Relaxed surfaces of Mg4TeSe3 (P-43m)

Miller indices refer to the conventional cell with roughly a = 6.1 Å. A slab's termination, or an adsorbate's site, needn't be the most stable one. Unless it was free, the lattice is the bulk crystal's, which may come from another functional.

A (110) slab (12 Mg, 9 Se and 3 Te atoms), relaxed in r2SCAN with the first 8 atoms held:
24
Lattice="6.0792 0 0 0 8.5973 0 0 0 25.1551" pbc="T T F"
Se 3.04 2.149 11.547
Mg 1.582 4.299 11.459
Se 3.04 6.448 11.547
Mg 1.582 0 11.636
Se 0 0 13.696
Mg 4.497 2.061 13.696
Te 0 4.299 13.696
Mg 4.497 6.536 13.696
Se 3.147 2.227 7.192
Se 3.147 6.371 7.192
Mg 2.103 0 7.631
Mg 1.833 4.299 7.668
Te 6.073 0 9.362
Mg 4.484 2.257 9.366
Se 6.072 4.299 9.415
Mg 4.484 6.34 9.366
Se 3.01 2.121 15.809
Se 3.01 6.476 15.809
Mg 1.496 0 15.88
Mg 1.592 4.299 15.989
Mg 4.907 2.207 17.494
Mg 4.907 6.39 17.494
Se 0.067 4.299 18.033
Te 0.153 0 18.303

A (110) slab (24 Mg, 18 Se and 6 Te atoms), relaxed in r2SCAN:
48
Lattice="8.5973 0 0 0 12.1584 0 0 0 27.2159" pbc="T T F"
Se 7.223 2.677 7.016
Se 1.375 8.756 7.016
Mg 6.795 4.79 7.993
Mg 1.803 10.869 7.993
Te 4.447 6.057 9.029
Te 4.15 12.136 9.029
Mg 6.587 1.541 9.065
Mg 2.01 7.62 9.065
Se 8.532 6.037 9.427
Se 0.065 12.116 9.427
Mg 2.016 1.478 9.826
Mg 6.582 7.557 9.826
Se 6.389 2.929 11.394
Mg 8.478 4.452 11.425
Mg 4.42 4.621 11.44
Se 2.209 9.008 11.394
Mg 0.119 10.531 11.425
Mg 4.178 10.7 11.44
Se 2.19 3.264 11.55
Se 6.408 9.343 11.55
Se 4.25 0.022 13.608
Te 0.084 0.063 13.608
Mg 6.341 1.56 13.608
Mg 2.295 1.706 13.608
Se 4.347 6.101 13.608
Te 8.514 6.143 13.608
Mg 2.256 7.639 13.608
Mg 6.302 7.785 13.608
Se 2.19 3.264 15.666
Se 6.408 9.343 15.666
Se 6.389 2.929 15.822
Mg 8.478 4.452 15.791
Mg 4.42 4.621 15.776
Se 2.209 9.008 15.822
Mg 0.119 10.531 15.791
Mg 4.178 10.7 15.776
Mg 2.016 1.478 17.389
Mg 6.582 7.557 17.389
Se 8.532 6.037 17.789
Se 0.065 12.116 17.789
Mg 6.587 1.541 18.15
Te 4.447 6.057 18.187
Mg 2.01 7.62 18.15
Te 4.15 12.136 18.187
Mg 6.795 4.79 19.223
Mg 1.803 10.869 19.223
Se 7.223 2.677 20.2
Se 1.375 8.756 20.2

A (211) slab (20 Mg, 15 Se and 5 Te atoms), relaxed in r2SCAN with the first 12 atoms held:
40
Lattice="8.5973 0 0 0 10.5295 0 0 0 26.7802" pbc="T T F"
Mg 2.061 2.596 12.124
Mg 6.536 2.596 12.124
Se 2.149 0 12.175
Se 6.448 0 12.175
Se 0 3.51 13.416
Te 4.299 3.51 13.416
Mg 4.299 6.251 13.416
Mg 0 6.106 13.518
Mg 2.238 9.616 14.605
Mg 6.359 9.616 14.605
Se 2.149 7.02 14.657
Se 6.448 7.02 14.657
Se 2.156 6.864 7.09
Mg 2.034 9.21 7.723
Te 4.509 10.344 8.215
Se 8.554 10.507 8.445
Mg 4.259 2.338 8.95
Mg 0.08 2.379 8.851
Mg 2.258 6.158 9.394
Se 6.468 3.495 9.63
Se 2.159 3.531 9.709
Mg 6.301 6.004 10.095
Te 0.047 7.013 10.914
Mg 4.312 9.663 10.879
Mg 8.586 9.789 10.874
Se 4.207 7.045 10.964
Mg 8.44 2.866 15.831
Se 4.296 10.51 15.917
Mg 4.455 2.603 16.034
Te 0.002 10.497 16.144
Se 2.153 3.467 16.889
Mg 6.492 5.98 17.116
Mg 2.169 6.065 17.156
Se 6.485 3.404 17.254
Mg 1.504 1.478 18.14
Mg 3.91 9.329 18.158
Se 0.024 6.533 18.406
Mg 0.494 8.893 18.454
Te 4.361 6.78 18.677
Se 2.153 10.292 19.734

A (100) slab (12 Mg, 9 Se and 3 Te atoms), relaxed in r2SCAN with the first 14 atoms held:
24
Lattice="6.0792 0 0 0 6.0792 0 0 0 32.5576" pbc="T T F"
Te 0 0 11.657
Se 3.04 3.04 11.657
Mg 1.582 1.582 13.239
Mg 4.497 4.497 13.239
Se 3.04 0 14.696
Se 0 3.04 14.696
Mg 4.497 1.582 16.154
Mg 1.582 4.497 16.154
Te 0 0 17.736
Se 3.04 3.04 17.736
Mg 1.582 1.582 19.318
Mg 4.497 4.497 19.318
Se 3.04 0 20.776
Se 0 3.04 20.776
Se 2.918 0.172 8.636
Se 0.172 2.918 8.636
Mg 4.874 4.874 8.589
Mg 4.482 1.673 10.063
Mg 1.673 4.482 10.063
Mg 4.553 1.528 22.229
Mg 1.528 4.553 22.229
Se 3.228 3.228 23.641
Te 5.839 5.839 24.023
Mg 1.584 1.584 24.149

A (100) slab (12 Mg, 9 Se and 3 Te atoms), relaxed in r2SCAN:
24
Lattice="6.0792 0 0 0 6.0792 0 0 0 32.5576" pbc="T T F"
Se 3.04 0 6.953
Mg 4.089 1.285 8.681
Mg 1.99 4.794 8.681
Te 0 0 10.124
Se 3.04 3.04 10.263
Mg 1.53 1.577 11.792
Mg 4.549 4.502 11.792
Se 3.04 0 13.217
Se 0 3.04 13.27
Mg 4.479 1.575 14.696
Mg 1.6 4.505 14.696
Te 0 0 16.279
Se 3.04 3.04 16.279
Mg 1.575 1.6 17.862
Mg 4.505 4.479 17.862
Se 3.04 0 19.288
Se 0 3.04 19.341
Mg 4.502 1.53 20.766
Mg 1.577 4.549 20.766
Se 3.04 3.04 22.295
Te 0 0 22.434
Mg 1.285 1.99 23.877
Mg 4.794 4.089 23.877
Se 0 3.04 25.605

A (110) slab (20 Mg, 15 Se and 5 Te atoms), relaxed in r2SCAN with the first 16 atoms held:
40
Lattice="6.0792 0 0 0 8.5973 0 0 0 33.7524" pbc="T T F"
Se 0 0 13.696
Mg 4.497 2.061 13.696
Te 0 4.299 13.696
Mg 4.497 6.536 13.696
Mg 1.582 0 15.757
Se 3.04 2.149 15.846
Se 3.04 6.448 15.846
Mg 1.582 4.299 15.934
Te 0 0 17.995
Mg 4.497 2.238 17.995
Se 0 4.299 17.995
Mg 4.497 6.359 17.995
Se 3.04 2.149 20.144
Mg 1.582 4.299 20.056
Se 3.04 6.448 20.144
Mg 1.582 0 20.233
Se 3.161 2.232 7.191
Se 3.161 6.365 7.191
Mg 2.132 0 7.634
Mg 1.842 4.299 7.679
Te 0.004 0 9.342
Mg 4.506 2.264 9.359
Se 0.02 4.299 9.445
Mg 4.506 6.333 9.359
Se 3.058 2.132 11.539
Mg 1.625 4.299 11.494
Se 3.058 6.465 11.539
Mg 1.562 0 11.629
Mg 4.525 2.051 22.25
Mg 4.525 6.546 22.25
Se 0.042 0 22.346
Te 0.041 4.299 22.329
Se 3.061 2.123 24.39
Se 3.061 6.474 24.39
Mg 1.559 0 24.514
Mg 1.648 4.299 24.612
Mg 4.957 2.207 26.077
Mg 4.957 6.39 26.077
Se 0.109 4.299 26.642
Te 0.19 0 26.916
